Relaxed structures: In3Sr on amorphous SiO2

The learned potential PET-MAD made the oxide and the electrode by melting and quenching. DFT then relaxed the atoms toward forces of 0.1 eV/Å.

A periodic stack of oxide and electrode (In27O68Si34Sr9), relaxed in r2SCAN:
138
Lattice="10.5 0 0 0 10.5 0 0 0 25.1175" pbc="T T T"
Si 5.344 1.318 0.1
Si 2.139 7.601 0.142
O 6.403 7.901 0.152
O 1.705 6.048 0.289
Si 4.967 8.696 0.325
O 8.856 9.048 0.27
O 3.93 1.908 0.577
O 8.392 3.371 0.693
Si 7.792 8.104 1.006
Si 2.763 2.865 1.121
O 6.465 1.579 1.231
O 1.77 8.54 1.421
O 8.6 6.779 1.569
Si 7.801 2.297 1.787
O 1.645 2.028 1.946
O 4.646 8.844 1.904
O 8.872 1.14 2.199
O 3.411 3.925 2.19
O 7.298 8.832 2.364
Si 1.538 9.134 2.925
Si 5.809 8.979 2.98
O 10.458 9.603 2.986
Si 8.897 6.421 3.111
O 7.345 2.973 3.223
O 2.32 0.005 3.407
Si 9.541 0.374 3.477
Si 1.667 1.518 3.482
O 10.118 5.368 3.591
O 5.825 10.421 3.692
Si 3.482 3.911 3.806
O 7.55 5.904 3.864
O 2.115 7.943 3.89
O 5.545 7.785 4.012
O 0.168 1.4 4.1
O 9.514 7.55 4.186
O 2.546 2.635 4.329
O 4.955 3.494 4.356
O 3.114 5.399 4.354
O 8.362 0.017 4.578
Si 6.499 3.044 4.594
Si 6.78 0.073 5.006
Si 10.264 6.305 4.974
Si 2.655 6.847 4.972
O 6.424 1.62 5.451
Si 7.531 5.655 5.484
Si 5.489 7.858 5.621
O 7.116 4.104 5.655
O 1.192 6.472 5.722
O 3.883 7.486 5.878
O 6.17 9.356 5.975
O 9.1 5.823 6.073
O 6.489 6.69 6.181
Sr 4.201 2.009 7.062
Sr 10.352 5.652 8.474
In 2.921 4.202 9.144
In 0.275 2.286 9.227
In 1.29 9.322 9.279
In 6.301 1.03 9.473
In 5.809 4.002 9.817
In 3.175 1.053 10.01
In 9.038 10.437 10.072
In 2.133 6.628 10.659
In 7.851 5.75 10.989
In 9.902 7.791 11.188
In 0.215 4.377 11.486
In 6.916 8.653 11.614
In 0.817 0.9 11.869
In 4.955 6.345 11.862
In 3.009 9.147 12
In 5.212 0.518 12.163
Sr 7.993 2.308 12.294
Sr 3.421 3.436 12.432
In 8.638 5.188 13.905
In 8.752 8.38 13.938
Sr 1.312 6.774 13.967
In 0.68 3.308 14.269
In 10.17 0.449 14.566
In 2.598 0.514 14.567
In 5.812 4.723 14.64
Sr 5.27 8.438 14.695
In 5.369 1.675 14.898
In 8.555 2.774 15.802
In 7.552 10.459 15.984
In 7.718 6.688 16.314
Sr 3.027 3.656 16.665
In 10.325 5.111 16.731
Sr 10.323 8.699 17.043
O 4.117 4.672 18.834
O 4.213 7.694 18.753
O 2.836 10.102 18.918
O 3.031 2.307 19.121
Sr 7.445 4.649 19.112
O 7.572 0.737 19.245
Si 4.066 9.132 19.448
O 9.79 9.539 19.358
O 5.558 2.529 19.557
Si 4.793 6.254 19.572
O 5.273 10.28 19.555
Si 4.133 3.353 19.776
Si 2.655 0.919 19.877
Si 6.164 1.083 20.008
Si 8.344 10.063 20.038
O 1.081 0.969 20.249
O 7.347 8.92 20.588
Si 0.118 10.251 20.641
O 3.769 6.144 20.936
O 3.646 8.772 20.981
O 3.601 0.81 21.23
O 9.213 0.278 21.267
O 3.741 3.613 21.311
O 6.974 4.627 21.392
O 6.685 1.3 21.553
O 0.882 9.17 21.55
Si 3.66 5.048 22.126
Si 6.824 8.564 22.113
Si 3.949 9.91 22.07
O 6.431 7.051 22.339
O 5.506 9.534 22.482
Si 6.521 5.44 22.663
O 8.2 8.782 22.947
Si 7.215 1.745 23.035
O 2.231 5.113 22.96
O 4.95 5.12 23.121
Si 1.244 9.38 23.128
O 8.345 2.905 23.165
O 2.773 9.968 23.213
O 10.476 10.226 23.712
O 7.927 0.584 23.932
O 5.836 2.047 23.856
O 7.567 5.213 23.961
O 1.267 8.016 23.957
Si 8.907 9.819 23.959
O 10.236 4.58 24.186
Si 8.663 4.044 24.297
Si 1.367 4.843 24.333
O 3.721 7.834 24.877
O 2.013 3.524 24.997
O 5.133 10.229 24.959

A periodic stack of oxide and electrode (In27O68Si34Sr9), relaxed in r2SCAN:
138
Lattice="10.5 0 0 0 10.5 0 0 0 25.6201" pbc="T T T"
O 3.922 0.016 0.102
O 2.954 3.583 0.562
O 5.529 8.574 0.89
Si 6.905 7.752 1.02
O 10.284 7.53 1.07
Si 0.775 6.267 1.282
O 8.077 8.815 1.304
Si 4.525 9.742 1.367
O 10.452 4.889 1.567
O 1.914 1.37 1.793
O 10.274 10.121 1.828
Si 2.729 2.791 1.984
Si 9.543 8.68 1.968
O 3.251 8.948 1.992
O 6.76 6.638 2.227
O 5.291 0.331 2.288
Si 0.522 0.886 2.528
O 1.706 6.795 2.521
O 10.138 2.284 2.574
O 4.109 2.559 2.78
Si 0.178 3.821 2.781
O 1.795 3.708 2.946
O 4.213 6.608 2.911
Si 2.98 7.681 2.958
Si 5.696 6.992 3.4
Si 4.908 1.336 3.512
O 9.318 8.184 3.503
O 5.872 8.602 3.715
O 0.852 0.295 3.996
O 10.046 4.572 4.019
O 6.147 1.967 4.351
O 2.904 8.338 4.439
O 3.914 0.46 4.456
O 7.616 4.192 4.924
O 5.84 6.654 5.036
Si 9.101 8.041 5.112
Si 9.087 4.817 5.28
Si 6.076 8.321 5.344
Si 3.452 9.645 5.284
O 9.124 6.452 5.526
Si 6.802 2.898 5.565
Si 0.624 10.406 5.56
O 7.639 8.599 5.67
O 10.229 9.026 5.761
O 4.836 9.113 6.053
O 2.137 10.099 6.138
O 10.373 1.176 6.187
O 7.908 2.018 6.43
O 9.71 3.903 6.46
O 5.717 3.389 6.62
Sr 4.245 5.199 6.919
Si 9.476 2.326 6.978
In 2.37 7.824 8.588
In 2.656 2.704 8.675
Sr 6.382 2.53 8.925
In 5.475 7.228 9.334
In 10.238 2.416 9.418
In 1.197 5.367 9.666
Sr 9.292 8.164 9.732
In 1.402 10.496 10.212
In 4.041 4.835 10.535
In 8.727 4.762 10.567
In 6.246 9.827 10.734
In 3.979 1.202 11.074
In 8.799 0.752 11.306
Sr 3.071 8.007 11.946
Sr 1.205 3.196 12.374
In 0.039 6.426 12.426
Sr 6.902 6.639 12.714
In 0.122 9.359 12.843
In 8.014 2.924 13.123
In 5.19 2.569 13.351
In 3.912 5.113 13.482
In 5.183 9.969 13.672
In 2.485 0.503 13.879
In 8.046 9.928 13.913
In 9.444 4.75 14.805
In 4.251 7.537 15.091
In 1.628 5.658 15.17
In 9.253 7.606 15.4
In 1.467 8.628 15.474
In 3.2 3.058 15.6
In 6.753 1.444 15.725
Sr 10.239 1.521 15.723
Sr 6.267 4.814 16.149
In 6.763 8.722 16.43
Sr 3.984 0.017 16.912
O 0.249 2.696 18.189
O 6.192 5.312 19.113
O 2.542 1.774 19.242
O 8.633 3.958 19.237
O 4.955 0.61 19.305
O 0.44 0.212 19.439
Si 0.932 1.746 19.395
Si 10.238 3.798 19.364
O 0.262 7.961 19.463
O 0.347 5.28 19.674
O 4.698 3.276 19.831
Si 3.998 1.854 19.907
Si 7.66 5.095 19.875
O 8.541 6.433 20.021
Si 10.157 6.654 20.223
Si 0.369 9.35 20.322
Si 5.415 4.587 20.426
O 0.349 2.787 20.524
Si 5.035 10.457 20.839
O 4.302 9.024 20.954
O 6.88 4.45 21.188
O 9.494 9.35 21.215
O 1.691 9.271 21.271
O 4.03 1.176 21.395
O 4.344 5.294 21.378
O 6.445 0.008 21.614
O 10.322 7.001 21.838
Si 3.05 8.775 21.995
O 2.987 7.22 22.418
Si 9.413 8.244 22.436
O 0.222 1.226 22.743
O 7.989 7.542 22.746
Si 4.045 6.047 22.794
Si 6.61 0.11 23.251
O 5.452 6.706 23.265
O 3.398 9.623 23.315
O 8.109 0.65 23.599
O 9.885 9.208 23.685
Si 9.716 0.353 23.755
O 5.336 0.971 23.788
Si 6.724 7.568 23.765
O 3.401 5.012 23.876
O 6.364 9.141 23.876
O 2.628 1.48 24.03
Si 1.066 1.895 24.031
Si 3.834 0.419 24.186
O 1.161 3.512 24.267
O 10.498 1.077 25.04
Si 2.296 4.485 24.978
O 7.152 7.009 25.222
O 1.66 5.863 25.589

A periodic stack of oxide and electrode (In27O68Si34Sr9), relaxed in r2SCAN:
138
Lattice="10.5 0 0 0 10.5 0 0 0 26.0395" pbc="T T T"
Si 2.976 5.512 0.096
O 0.669 2.167 0.335
Si 1.53 9.641 0.388
O 1.404 5.636 0.534
Si 0.313 6.845 0.605
O 1.118 8.198 0.93
O 3.82 4.671 1.222
Si 3.953 3.039 1.311
O 6.309 8.552 1.378
O 1.683 0.138 1.649
Si 1.268 1.697 1.777
O 9.698 6.729 1.774
O 5.209 2.375 2.09
O 2.603 2.547 2.075
O 7.012 0.387 2.524
Si 6.825 9.262 2.736
O 0.141 1.853 2.942
Si 6.202 1.666 3.141
Si 9.377 7.357 3.235
O 8.264 8.573 3.167
O 7.133 2.873 3.731
O 5.569 9.107 3.798
O 0.335 7.654 3.958
O 8.709 6.157 4.103
O 3.127 0.169 4.396
Si 10.401 2.412 4.441
O 10.357 4.032 4.351
O 5.479 1.042 4.477
O 4.512 4.19 4.561
Si 4.666 10.116 4.713
O 2.43 5.946 4.862
Si 9.515 5.194 5.112
O 8.987 2 5.208
Si 1.218 7.004 5.204
O 1.187 1.932 5.303
Si 7.654 2.99 5.26
Si 3.914 5.523 5.429
Si 2.493 1.047 5.631
O 4.886 6.691 5.77
Si 4.689 3.28 5.917
O 8.318 4.375 5.905
O 0.068 6.082 5.969
O 1.89 8.194 6.035
O 3.669 2.05 6.201
O 6.293 2.923 6.226
O 4.423 9.461 6.201
O 3.918 4.472 6.815
O 2.15 0.093 6.879
Si 2.877 9.099 7.028
Sr 5.593 7.559 7.805
Sr 8.073 3.944 8.608
Sr 2.55 3.406 8.665
In 8.753 8.167 9.168
In 9.153 0.686 9.432
In 0.313 5.97 9.503
In 2.483 8.289 9.726
In 5.328 4.587 10.32
In 1.519 0.473 10.811
In 7.791 6.103 11.269
In 2.655 5.397 11.514
In 4.817 7.433 11.585
In 5.281 10.261 11.823
In 3.489 2.37 11.906
Sr 10.209 3.217 11.895
In 6.562 2.423 12.07
In 8.18 10.342 12.103
Sr 0.167 7.949 12.252
In 2.882 9.921 13.346
In 7.136 7.916 13.575
In 0.188 0.453 13.705
In 8.904 5.462 13.994
Sr 5.01 5.076 14.196
In 1.385 5.365 14.2
In 2.131 2.567 14.566
In 7.727 2.809 14.669
In 4.857 1.378 15.192
In 4.688 8.622 15.278
In 10.399 7.635 15.729
Sr 8.085 10.267 15.927
In 7.616 6.577 16.446
Sr 10.139 3.478 16.749
In 2.665 6.664 16.653
Sr 1.724 10.38 16.872
In 3.276 3.574 17.195
O 9.838 0.949 17.378
In 6.322 3.379 17.456
Si 9.727 1.101 18.968
O 10.245 2.677 19.25
O 0.325 10.483 19.541
O 8.273 0.982 19.647
Si 6.725 1.683 19.782
O 0.463 7.736 19.814
O 5.758 0.308 19.913
O 0.894 5.003 19.958
Si 0.181 3.62 20.492
Si 0.303 9.195 20.554
Si 0.998 6.464 20.697
O 4.172 8.963 21.129
O 2.503 6.869 21.167
O 9.345 9.216 21.198
Si 5.401 10.01 21.279
O 6.662 2.284 21.378
O 9.424 4.096 21.43
O 1.145 2.732 21.451
O 1.564 9.279 21.59
Si 2.874 8.314 21.843
O 6.727 9.193 21.769
O 0.058 6.358 22.033
Si 8.233 9.251 22.344
O 4.96 0.615 22.402
Si 5.819 1.97 22.731
Si 9.851 5.048 22.696
Si 1.107 2.779 23.076
O 8.462 0.095 23.2
O 4.925 3.223 23.265
O 8.491 8.007 23.312
O 3.144 8.079 23.421
O 0.49 4.223 23.515
O 0.183 1.642 23.722
O 2.551 2.472 23.664
O 8.633 5.468 23.668
O 6.635 1.641 24.1
Si 3.751 3.254 24.376
Si 8.627 6.902 24.45
Si 7.78 0.632 24.564
O 3.229 4.747 24.725
Si 3.692 8.285 24.925
O 5.267 8.581 24.905
O 10.043 6.97 25.233
Si 10.403 1.263 25.26
O 8.825 1.449 25.48
O 7.411 7.154 25.489
O 7.381 9.864 25.469
O 0.353 10.219 25.475
O 2.914 9.529 25.607
O 4.077 2.531 25.804
Si 6.585 8.517 25.824
O 3.52 7.002 25.893

A periodic stack of oxide and electrode (In27O68Si34Sr9), relaxed in r2SCAN:
138
Lattice="10.5 0 0 0 10.5 0 0 0 24.9231" pbc="T T T"
Si 7.683 4.044 0.06
O 6.349 4.944 0.123
Si 4.842 5.341 0.531
O 0.3 2.815 0.583
O 8.986 4.799 0.649
O 8.275 8.696 0.677
O 2.839 2.072 0.91
O 7.489 2.737 1.012
O 1.012 5.297 1.174
Si 10.332 4.19 1.297
O 4.832 6.753 1.338
Si 3.807 8.006 1.322
O 4.234 4.221 1.517
O 2.326 7.514 1.742
O 5.243 1.804 1.891
Si 3.897 2.702 1.942
O 10.195 7.402 2.042
Si 9.211 8.673 1.997
O 10.117 10.006 2.12
Si 1.089 6.584 2.162
Si 6.727 2.247 2.349
O 4.272 9.11 2.404
O 10.079 3.975 2.896
O 7.578 1.066 3.082
O 1.04 1.454 3.209
O 8.201 8.69 3.271
O 3.297 2.718 3.446
Si 0.279 0.061 3.478
O 6.535 3.414 3.493
O 7.614 6.14 3.643
O 1.182 5.935 3.668
Si 4.614 9.254 3.973
Si 7.319 7.678 4.125
O 1.274 9.506 4.146
Si 0.323 4.639 4.183
O 5.042 0.276 4.315
Si 2.023 2.181 4.282
O 5.825 8.204 4.331
O 9.642 0.3 4.611
Si 8.196 0.936 4.596
O 1.25 3.501 4.887
O 3.476 8.912 5.044
Si 6.838 3.261 5.083
O 8.245 2.446 5.209
O 9.672 5.196 5.205
Si 8.159 5.734 5.161
O 2.409 1.078 5.438
O 7.208 0.117 5.607
Si 2.129 9.766 5.574
O 7.877 7.302 5.679
Si 5.66 0.699 5.772
O 5.703 2.35 5.817
O 7.095 4.688 5.798
O 4.98 0.078 7.056
Sr 6.212 8.359 7.495
Sr 3.181 1.474 8.017
Sr 1.079 8.065 8.119
In 3.801 6.046 8.728
In 1.142 4.703 9.321
In 8.884 6.385 9.299
Sr 8.71 2.967 9.574
In 8.287 9.948 9.645
In 0.595 0.424 9.959
In 6.366 5.538 10.454
In 3.723 3.925 10.698
In 10.12 8.289 11.183
In 1.135 2.667 11.914
In 2.661 0.044 11.999
In 5.511 0.155 12.209
Sr 3.825 7.26 12.213
In 7.248 8.15 12.22
In 6.641 3.216 12.383
Sr 9.602 5.378 12.755
Sr 8.957 0.609 13.115
In 0.986 8.167 13.651
In 4.181 4.179 13.795
In 6.572 6.054 14.222
In 2.795 1.79 14.782
In 3.197 9.428 14.839
In 5.732 1.779 14.91
In 0.283 3.028 14.919
In 1.756 5.469 14.93
In 7.937 3.571 15.04
In 8.908 8.072 15.046
In 6.23 9.297 15.018
In 0.341 10.398 15.777
In 4.549 7.18 16.247
In 0.938 7.535 16.787
O 5.094 3.934 17.824
Sr 8.221 9.348 17.973
Sr 2.894 10.066 18.138
O 7.66 3.174 18.65
O 3.232 1.859 18.846
Si 3.964 3.341 18.916
O 0.009 3.093 19.039
Si 6.283 4.013 19.001
O 2.48 4.018 19.053
O 1.134 0.859 19.416
Si 1.611 2.566 19.445
O 8.936 7.015 19.427
O 8.993 1.004 19.48
Si 8.994 2.665 19.464
O 6.758 5.5 19.458
Si 0.06 7.571 19.681
O 10.043 9.224 19.855
O 5.183 3.378 20.08
Si 10.319 0.275 20.164
Si 7.745 6.424 20.357
O 6.924 7.748 20.904
O 8.657 3.089 20.986
O 1.654 2.669 21.094
O 0.301 7.12 21.274
O 8.275 5.595 21.642
O 10.393 0.596 21.748
O 2.515 5.028 21.856
Si 8.874 4.172 22.15
Si 1.506 3.807 22.199
Si 6.528 8.461 22.3
O 5.147 9.385 22.279
O 10.462 4.278 22.428
O 3.497 7.387 22.386
Si 0.508 7.58 22.795
O 1.171 9.076 22.806
O 7.714 9.311 22.946
Si 2.857 6.053 23.041
Si 0.469 10.494 23.139
Si 4.465 8.281 23.306
O 8.04 3.677 23.448
O 5.904 7.456 23.444
O 2.063 3.353 23.649
O 1.446 6.576 23.65
O 9.605 7.654 23.606
O 1.476 0.91 23.965
Si 8.791 8.962 24.092
O 9.732 10.26 24.146
O 3.87 5.504 24.17
O 3.833 8.664 24.745
Si 1.655 2.288 24.773

A periodic stack of oxide and electrode (In27O68Si34Sr9), relaxed in r2SCAN:
138
Lattice="10.5 0 0 0 10.5 0 0 0 25.2673" pbc="T T T"
O 5.882 3.734 0.05
Si 1.005 5.527 0.327
O 7.782 9.397 0.299
O 1.476 1.239 0.461
Si 0.598 2.626 0.536
O 4.853 7.8 0.714
O 1.05 9.145 0.831
O 1.315 4.029 0.882
Si 5.738 4.649 1.369
O 4.273 5.346 1.421
O 6.972 5.773 1.452
O 0.558 6.58 1.494
O 9.916 2.491 1.656
Si 4.217 6.914 1.923
Si 1.249 7.978 1.944
Si 7.784 9.747 1.864
O 6.617 0.359 2.158
O 2.77 7.57 2.256
O 9.285 10.3 2.266
O 6.24 4.002 2.82
Si 7.403 5.194 2.934
O 7.545 8.475 2.872
O 8.892 4.545 3.022
Si 9.66 3.142 3.11
O 5.109 6.81 3.257
O 0.505 8.597 3.299
Si 10.363 10.103 3.447
Si 5.708 0.149 3.5
O 1.002 0.759 3.621
O 5.212 9.138 3.551
Si 6.27 7.835 3.812
O 4.448 1.091 3.86
O 0.594 3.35 3.862
O 8.839 2.117 4.08
O 7.367 6.338 4.058
Si 1.221 2.067 4.631
O 6.78 0.352 4.719
O 9.515 10.156 4.889
O 2.696 2.45 5.114
Sr 8.991 7.61 5.344
Si 9.175 1.226 5.392
Si 3.875 1.315 5.396
O 6.574 8.159 5.431
O 0.186 1.702 5.907
O 3.137 0.171 6.195
Si 6.536 0.796 6.249
O 5.244 1.801 6.257
O 8.063 1.377 6.555
Si 5.754 8.424 6.905
O 6.249 10.064 7.262
Sr 1.456 0.178 7.795
In 0.14 7.513 8.359
In 7.658 7.397 8.727
Sr 5.792 1.019 10.119
In 10.363 5.321 10.184
In 9.017 1.971 10.381
In 1.328 2.814 10.41
In 8.944 9.518 10.358
In 2.495 0.094 11.028
In 7.297 4.692 11.153
In 6.188 7.542 11.223
In 0.815 8.092 11.23
Sr 3.179 5.737 11.331
In 5.038 3.345 12.445
In 8.768 7.106 12.527
In 9.897 4.032 12.834
In 7.127 9.798 12.928
In 7.618 2.185 13.072
In 2.261 2.661 13.149
In 4.39 0.408 13.242
Sr 10.325 0.226 13.507
In 2.48 8.695 13.592
In 5.022 7.339 13.906
In 0.094 7.298 14.673
In 3.965 4.756 14.878
In 0.983 4.567 15.16
Sr 7.599 4.846 15.348
In 5.402 2.256 15.4
In 7.748 8.217 15.424
In 7.898 0.923 15.94
In 5.131 9.692 15.945
Sr 2.435 1.209 16.385
Sr 2.617 7.443 16.658
In 10.143 9.862 16.898
O 7.493 4.437 17.585
Si 0.677 4.113 17.757
O 1.405 5.603 18.228
O 1.686 2.807 18.259
O 9.854 3.896 18.708
Si 8.276 4.369 18.94
Sr 7.523 8.262 18.929
O 2.4 0.39 19.287
O 2.306 7.91 19.317
Si 9.894 10.497 19.514
Si 1.633 1.869 19.618
O 8.48 5.878 19.576
Si 1.752 6.339 19.657
O 0.111 1.456 19.91
Si 2.016 9.425 20.044
O 7.463 3.539 20.133
O 2.969 5.409 20.228
O 8.424 0.04 20.297
O 0.443 9.482 20.332
O 0.438 6.415 20.544
O 2.34 2.782 20.762
O 4.829 3.534 20.837
Si 9.319 6.555 20.827
O 8.695 7.988 20.875
Si 3.309 4.058 21.105
Si 6.365 3.068 21.227
O 6.57 1.446 21.449
O 2.882 9.459 21.407
Si 7.935 0.59 21.748
O 9.113 5.672 22.171
O 9.103 1.557 22.347
O 2.968 4.596 22.617
O 6.543 3.704 22.701
O 2.289 7.296 22.695
Si 2.657 8.885 22.906
O 7.758 9.96 22.907
Si 3.009 6.005 23.42
Si 9.047 6.019 23.737
O 4.554 6.38 23.685
O 1.582 9.827 23.67
O 6.439 8.007 23.836
O 4.01 8.961 23.78
Si 9.301 1.706 23.938
O 8.93 7.633 23.974
Si 7.805 8.804 24.055
Si 7.079 3.693 24.213
O 10.456 2.772 24.318
O 7.924 5.056 24.374
O 10.411 5.555 24.446
Si 4.972 7.793 24.372
O 7.911 2.314 24.523
O 9.86 0.298 24.599
O 2.372 5.997 24.9
Si 0.883 10.364 25.032

A periodic stack of oxide and electrode (In27O68Si34Sr9), relaxed in r2SCAN:
138
Lattice="10.5 0 0 0 10.5 0 0 0 24.2208" pbc="T T T"
Si 6.692 5.408 0.253
Si 3.919 6.579 0.445
O 9.159 3.387 0.489
O 3.034 5.234 0.689
O 8.11 0.341 0.831
O 5.438 6.229 0.769
O 5.561 10.346 0.853
Si 4.187 0.727 1.032
Si 0.379 7.748 0.989
O 9.268 7.947 1.004
O 0.66 6.157 1.069
O 1.073 3.534 1.409
O 7.832 5.672 1.365
O 3.481 7.7 1.506
Si 1.698 5.034 1.582
O 3.014 10.275 1.563
Si 10.052 3.113 1.813
Si 8.372 7.046 2.021
O 4.376 1.919 2.119
O 1.141 8.567 2.163
Si 8.44 0.816 2.348
O 9.906 1.546 2.277
Si 2.729 8.876 2.316
O 7.141 7.937 2.572
O 7.415 2.004 2.733
O 9.506 4.084 2.981
O 1.972 5.21 3.162
O 9.417 6.759 3.201
O 5.739 3.885 3.341
O 8.242 10.142 3.442
Si 4.553 2.724 3.515
O 3.226 9.016 3.845
Si 7.306 8.864 3.904
Si 6.872 2.849 3.991
O 3.111 3.057 4.139
O 5.84 9.29 4.408
Si 2.073 4.299 4.507
O 5.582 1.952 4.643
Si 9.517 4.158 4.608
Si 9.47 7.116 4.791
O 8.12 3.283 4.939
O 0.578 3.735 4.933
O 8.095 8.01 5.04
Si 4.391 8.797 5.006
O 0.276 7.782 5.286
O 9.199 5.562 5.389
O 4.4 7.215 5.364
O 2.769 5.16 5.626
O 4.013 9.694 6.296
Si 3.529 6.305 6.545
Sr 1.487 9.157 6.641
Sr 4.853 1.437 7.165
Sr 8.429 5.847 8.095
In 10.069 1.702 8.339
In 4.988 4.728 8.337
Sr 4.674 8.244 8.539
In 1.258 5.999 8.682
In 2.417 3.326 8.837
In 9.773 9.169 8.944
In 7.313 2.921 9.574
In 1.845 8.373 10.217
In 7.383 8.388 10.332
In 5.621 0.45 10.423
In 10.296 3.84 10.395
In 8.764 0.561 10.938
In 5.914 5.95 10.862
In 4.554 3.147 11.002
Sr 1.947 0.953 11.158
In 9.812 6.877 11.248
In 4.392 8.507 11.793
Sr 2.39 5.637 12.113
In 7.948 4.445 12.407
In 7.021 1.744 13.032
In 0.944 8.663 13.062
In 0.25 3.021 13.273
In 4.626 0.36 13.663
In 9.701 0.433 13.688
Sr 7.481 8.308 13.699
In 3.332 2.958 13.762
In 5.32 5.322 13.955
In 9.768 5.804 14.289
In 4.167 8.162 14.814
Sr 1.758 0.531 15.647
In 1.521 4.252 15.76
In 1.58 7.433 15.788
Sr 9.944 5.899 17.677
O 7.605 10.486 18.363
O 9.553 1.812 18.64
O 6.775 7.632 18.831
O 1.961 2.024 18.894
O 7.144 2.702 19.1
O 4.574 2.811 19.12
Si 8.069 1.36 19.197
Si 7.157 9.167 19.254
Si 0.408 2.192 19.447
O 1.337 6.094 19.439
O 5.959 5.114 19.485
Si 5.896 3.5 19.778
Si 3.215 2.431 19.897
O 0.234 3.75 20.013
Si 6.555 6.518 20.063
O 8.328 8.975 20.428
O 6.118 9.838 20.362
Si 1.442 4.753 20.47
O 0.42 1.109 20.628
O 2.746 3.831 20.593
O 3.207 7.652 20.636
O 8.037 6.085 20.654
Si 1.714 7.095 20.735
O 8.049 0.991 20.81
O 3.533 1.331 21.043
O 0.745 8.318 21.094
O 5.651 7.262 21.201
Si 7.463 10.052 21.343
O 5.764 3.325 21.403
O 1.541 5.789 21.743
Si 4.288 7.934 21.817
Si 0.393 0.868 22.2
Si 8.589 6.123 22.201
O 4.161 9.516 22.238
O 8.11 3.122 22.329
Si 3.381 0.443 22.396
O 9.224 7.546 22.506
Si 10.428 8.586 22.48
O 9.88 10.129 22.52
O 1.801 0.242 22.644
O 9.695 4.978 22.595
Si 6.573 2.992 22.766
O 0.079 2.321 22.852
O 7.176 9.675 22.884
Si 9.451 3.455 23.128
O 7.26 5.991 23.083
O 3.859 7.104 23.137
O 6.382 1.486 23.255
O 3.824 1.238 23.749
O 0.876 8.3 23.761
Si 6.816 0.192 24.109
O 6.241 3.902 24.071

A periodic stack of oxide and electrode (In27O68Si34Sr9), relaxed in r2SCAN:
138
Lattice="10.5 0 0 0 10.5 0 0 0 25.7141" pbc="T T T"
O 7.312 7.524 0.007
O 5.744 5.349 0.3
Si 3.834 8.467 0.418
Si 5.51 3.794 0.677
O 7 3.149 0.788
O 9.676 3.916 0.766
Si 0.586 4.727 0.938
Si 6.293 6.719 0.971
O 5.012 7.678 1.194
O 7.721 9.883 1.154
O 1.874 3.799 1.276
O 3.176 9.466 1.492
Si 8.443 3.189 1.554
O 8.9 1.669 1.809
O 2.879 1.534 2.005
O 4.526 3.667 1.973
Si 2.999 3.128 2.226
O 0.373 5.755 2.169
Si 8.479 0.199 2.322
O 7.104 6.344 2.327
Si 3.022 0.061 2.654
O 9.793 9.849 2.69
O 8.148 3.963 2.952
Si 7.732 5.424 3.509
O 1.743 10.142 3.529
O 7.541 0.373 3.626
O 4.261 0.136 3.702
Si 0.171 6.253 3.69
O 2.699 3.5 3.775
O 0.56 7.804 3.753
Si 0.36 9.385 3.802
O 9.101 6.071 4.116
O 5.146 7.545 4.348
O 6.557 5.259 4.642
O 1.221 5.496 4.676
O 0.467 1.869 4.934
Si 2.475 4.533 4.995
Si 7.243 0.319 5.214
Si 5.277 6.114 5.159
Si 4.369 0.418 5.298
O 3.883 5.307 5.292
O 10.34 9.796 5.287
O 5.841 1.098 5.53
O 6.976 9.24 5.605
Si 5.575 8.417 5.695
O 3.099 1.256 5.829
Si 10.122 0.789 5.88
O 8.516 0.974 6.017
Si 1.686 2.009 6.062
O 4.402 9.47 6.071
O 2.057 3.589 6.294
O 5.709 6.982 6.556
O 0.722 1.106 7.127
Sr 7.395 6.561 8.513
Sr 1.51 10.054 9.237
Sr 2.084 4.453 9.305
In 0.015 7.08 9.765
In 9.222 4.282 10.18
In 8.913 9.67 10.322
In 5.338 5.206 10.719
In 6.062 8.643 10.653
In 2.985 1.903 10.879
In 2.862 7.252 10.935
Sr 6.458 1.792 10.963
In 10.313 1.69 11.233
In 3.735 9.849 11.891
In 8.016 6.36 12.011
In 0.587 5.547 12.367
In 0.315 8.717 12.497
In 3.175 4.184 12.659
In 7.901 9.226 13.074
In 9.064 3.436 13.313
Sr 4.913 7.215 13.487
In 1.93 1.171 13.603
In 6.214 4.228 13.683
In 6.82 1.319 14.265
In 1.978 8.572 14.885
In 4.313 10.241 14.906
In 0.974 3.677 14.955
In 4.121 2.717 15.416
Sr 9.463 6.494 15.383
Sr 9.875 0.32 15.513
In 6.752 8.696 15.64
In 2.946 5.66 15.666
In 6.027 5.74 16.286
In 8.021 3.281 16.381
In 6.246 0.663 17.176
O 9.405 6.847 17.808
Si 0.717 9.331 18.427
Sr 7.732 8.375 18.632
Sr 5.335 3.406 18.69
O 1.165 2.522 19.003
O 1.973 10.389 19.033
Si 10.345 6.639 19.065
O 0.998 7.786 19.124
O 0.527 5.168 19.24
O 9.941 9.671 19.638
Si 1.834 1.265 19.83
Si 0.492 3.713 19.891
O 9.482 3.258 20.215
O 9.244 6.775 20.378
O 3.165 2.056 20.5
O 6.931 2.998 20.758
Si 10.039 10.44 21.044
O 8.658 0.82 21.096
O 0.824 0.935 21.091
Si 8.468 2.396 21.091
O 4.034 7.259 21.05
O 6.855 7.659 21.084
O 1.337 3.763 21.313
O 3.814 4.613 21.307
Si 2.857 3.285 21.562
Si 8.171 6.741 21.566
Si 5.399 7.748 21.848
O 7.479 5.336 21.918
Si 3.818 6.025 22.148
Si 7.058 3.831 22.216
O 5.256 9.231 22.432
O 10.082 9.54 22.377
O 8.383 2.978 22.643
O 5.203 6.513 22.942
O 8.792 7.335 22.926
O 3.239 2.794 23.056
O 5.759 3.617 23.103
O 2.62 5.994 23.232
Si 9.881 8.403 23.487
O 5.143 1.054 23.573
Si 4.688 2.578 23.749
O 0.79 7.706 23.799
Si 5.41 9.996 23.849
O 6.91 9.796 24.386
Si 1.79 6.651 24.482
O 9.316 9.004 24.884
O 4.376 9.381 24.914
O 4.637 2.992 25.293
O 0.944 5.524 25.285
O 2.771 7.407 25.528
Si 7.82 9.048 25.49
